Relaxed crystal structures

ZnAl2Se4 (I-4), relaxed in HSEsol:
{"group": "I-4", "cell": {"a": 5.522, "c": 10.799}, "sites": [["Al", "2a", 0, 0, 0], ["Al", "2c", 0, 0.5, 0.25], ["Zn", "2b", 0, 0, 0.5], ["Se", "8g", 0.2458, 0.2641, 0.6326]]}

CaAl2Se4 (I422), relaxed in HSEsol:
{"group": "I422", "cell": {"a": 7.474, "c": 6.124}, "sites": [["Ca", "2a", 0, 0, 0], ["Al", "4c", 0, 0.5, 0], ["Se", "8j", 0.1729, 0.6729, 0.25]]}

BeAl2Se4 (I-4), relaxed in HSEsol:
{"group": "I-4", "cell": {"a": 5.326, "c": 10.731}, "sites": [["Al", "2a", 0, 0, 0], ["Al", "2c", 0, 0.5, 0.25], ["Be", "2b", 0, 0, 0.5], ["Se", "8g", 0.2256, 0.2504, 0.6261]]}

RaAl2Se4 (C2), relaxed in HSEsol:
{"group": "C2", "cell": {"a": 7.838, "b": 11.095, "c": 5.977, "beta": 118.65}, "sites": [["Ra", "2a", 0, 0.358, 0], ["Al", "2a", 0, -0.0184, 0], ["Al", "2b", 0, -0.0072, 0.5], ["Se", "4c", 0.1976, 0.1003, 0.8833], ["Se", "4c", 0.1828, 0.8652, 0.3718]]}
